Relaxed surfaces of Mn3Ni20P6 (Fm-3m)

Miller indices refer to the conventional cell with roughly a = 11.0 Å. A slab's termination, or an adsorbate's site, needn't be the most stable one. Unless it was free, the lattice is the bulk crystal's, which may come from another functional.

A (110) slab (9 Mn, 60 Ni and 18 P atoms, net moment 47.8 μB), relaxed in r2SCAN with the first 45 atoms held:
87
Lattice="7.7472 0 0 0 10.9562 0 0 0 24.7311" pbc="T T F"
P 0 2.995 5.736
P 0 7.961 5.736
Mn 0 0 5.974
Ni 2.698 0 5.976
Ni 5.049 0 5.976
Ni 1.796 4.177 6.005
Ni 5.951 4.177 6.005
Ni 1.796 6.779 6.005
Ni 5.951 6.779 6.005
Mn 3.874 2.801 6.096
Mn 3.874 8.156 6.096
Ni 3.874 5.478 6.851
Ni 1.363 1.901 7.07
Ni 6.384 1.901 7.07
Ni 1.363 9.056 7.07
Ni 6.384 9.056 7.07
Ni 0 4.183 7.73
P 1.85 5.478 7.71
P 5.897 5.478 7.71
Ni 0 6.773 7.73
P 2.04 0 7.948
P 5.707 0 7.948
Ni 3.874 1.28 7.979
Ni 3.874 9.676 7.979
Ni 2.5 3.531 8.409
Ni 5.247 3.531 8.409
Ni 2.5 7.425 8.409
Ni 5.247 7.425 8.409
Ni 0 0 8.593
Ni 2.057 1.284 9.764
Ni 5.69 1.284 9.764
P 3.874 2.581 9.764
Mn 0 2.739 9.764
Ni 1.17 5.478 9.764
Mn 3.874 5.478 9.764
Ni 6.578 5.478 9.764
Mn 0 8.217 9.764
P 3.874 8.375 9.764
Ni 2.057 9.672 9.764
Ni 5.69 9.672 9.764
Ni 0 0 10.933
Ni 2.522 3.566 11.116
Ni 5.226 3.566 11.116
Ni 2.522 7.39 11.116
Ni 5.226 7.39 11.116
P 2.051 0 11.602
P 5.696 0 11.602
Ni 3.874 1.283 11.581
Ni 3.874 9.673 11.581
Ni 0 4.19 11.815
P 1.821 5.478 11.816
P 5.927 5.478 11.816
Ni 0 6.766 11.815
Ni 1.33 1.918 12.268
Ni 6.417 1.918 12.268
Ni 1.33 9.038 12.268
Ni 6.417 9.038 12.268
Ni 3.874 5.478 12.488
Mn 0 0 13.554
Mn 3.874 2.724 13.622
Ni 1.807 4.2 13.619
Ni 5.94 4.2 13.619
Ni 1.807 6.756 13.619
Ni 5.94 6.756 13.619
Mn 3.874 8.232 13.622
Ni 2.701 0 13.663
Ni 5.046 0 13.663
P 0 2.896 13.67
P 0 8.06 13.67
Ni 3.874 5.478 14.847
Ni 1.417 1.849 14.94
Ni 6.331 1.849 14.94
Ni 1.417 9.107 14.94
Ni 6.331 9.107 14.94
Ni 0 4.193 15.432
Ni 0 6.763 15.432
P 1.785 5.478 15.566
P 5.962 5.478 15.566
Ni 3.874 1.28 15.689
Ni 3.874 9.677 15.689
Ni 2.716 3.538 15.845
Ni 5.031 3.538 15.845
Ni 2.716 7.419 15.845
Ni 5.031 7.419 15.845
P 2.141 0 15.88
P 5.606 0 15.88
Ni 0 0 16.004

A (110) slab with O added as an adsorbate (9 Mn, 60 Ni, 1 O and 18 P atoms, net moment 45.8 μB), relaxed in r2SCAN with the first 46 atoms held:
88
Lattice="7.7472 0 0 0 10.9562 0 0 0 24.7311" pbc="T T F"
Ni 0 0 6.225
P 2.141 0 6.358
P 5.606 0 6.358
Ni 2.716 3.539 6.386
Ni 5.031 3.539 6.386
Ni 2.716 7.417 6.386
Ni 5.031 7.417 6.386
Ni 3.874 1.28 6.545
Ni 3.874 9.676 6.545
P 1.787 5.478 6.668
P 5.96 5.478 6.668
Ni 0 4.193 6.803
Ni 0 6.763 6.803
Ni 1.413 1.85 7.288
Ni 6.334 1.85 7.288
Ni 1.413 9.106 7.288
Ni 6.334 9.106 7.288
Ni 3.874 5.478 7.397
Ni 2.699 0 8.572
Ni 5.048 0 8.572
Mn 3.874 2.723 8.608
P 0 2.896 8.567
Ni 1.809 4.201 8.614
Ni 5.939 4.201 8.614
Ni 1.809 6.755 8.614
Ni 5.939 6.755 8.614
P 0 8.061 8.567
Mn 3.874 8.234 8.608
Mn 0 0 8.675
Ni 3.874 5.478 9.764
Ni 1.352 1.912 9.946
Ni 6.395 1.912 9.946
Ni 1.352 9.044 9.946
Ni 6.395 9.044 9.946
Ni 0 4.194 10.41
P 1.825 5.478 10.419
P 5.922 5.478 10.419
Ni 0 6.762 10.41
P 2.048 0 10.642
P 5.699 0 10.642
Ni 3.874 1.284 10.651
Ni 3.874 9.672 10.651
Ni 2.522 3.566 11.116
Ni 5.226 3.566 11.116
Ni 2.522 7.39 11.116
Ni 5.226 7.39 11.116
Ni 0 0.001 11.301
Ni 2.046 1.28 12.462
Ni 5.701 1.28 12.462
P 3.874 2.588 12.455
Mn 0 2.754 12.476
Ni 1.183 5.487 12.479
Mn 3.874 5.488 12.519
Ni 6.565 5.487 12.479
Mn 0 8.209 12.459
P 3.874 8.367 12.469
Ni 2.051 9.678 12.472
Ni 5.696 9.678 12.472
Ni 0 0.007 13.626
Ni 2.524 3.546 13.822
Ni 5.223 3.546 13.822
Ni 2.493 7.434 13.832
Ni 5.255 7.434 13.832
Ni 3.874 1.271 14.206
Ni 3.874 9.676 14.267
P 2.032 10.946 14.306
P 5.715 10.946 14.305
Ni 0 4.211 14.497
P 1.853 5.482 14.533
P 5.894 5.482 14.533
Ni 0 6.79 14.51
Ni 1.293 1.911 15.012
Ni 6.455 1.911 15.012
Ni 1.391 9.065 15.214
Ni 6.357 9.065 15.214
Ni 3.874 5.435 15.398
Mn 3.874 8.097 16.121
Mn 3.874 2.728 16.238
Ni 1.793 4.144 16.212
Ni 5.955 4.144 16.212
Ni 1.787 6.756 16.245
Ni 5.961 6.756 16.245
Mn 0 0.025 16.258
Ni 2.67 0.024 16.324
Ni 5.078 0.024 16.324
P 0 2.946 16.472
P 0 7.958 16.506
O 3.874 1.089 17.215
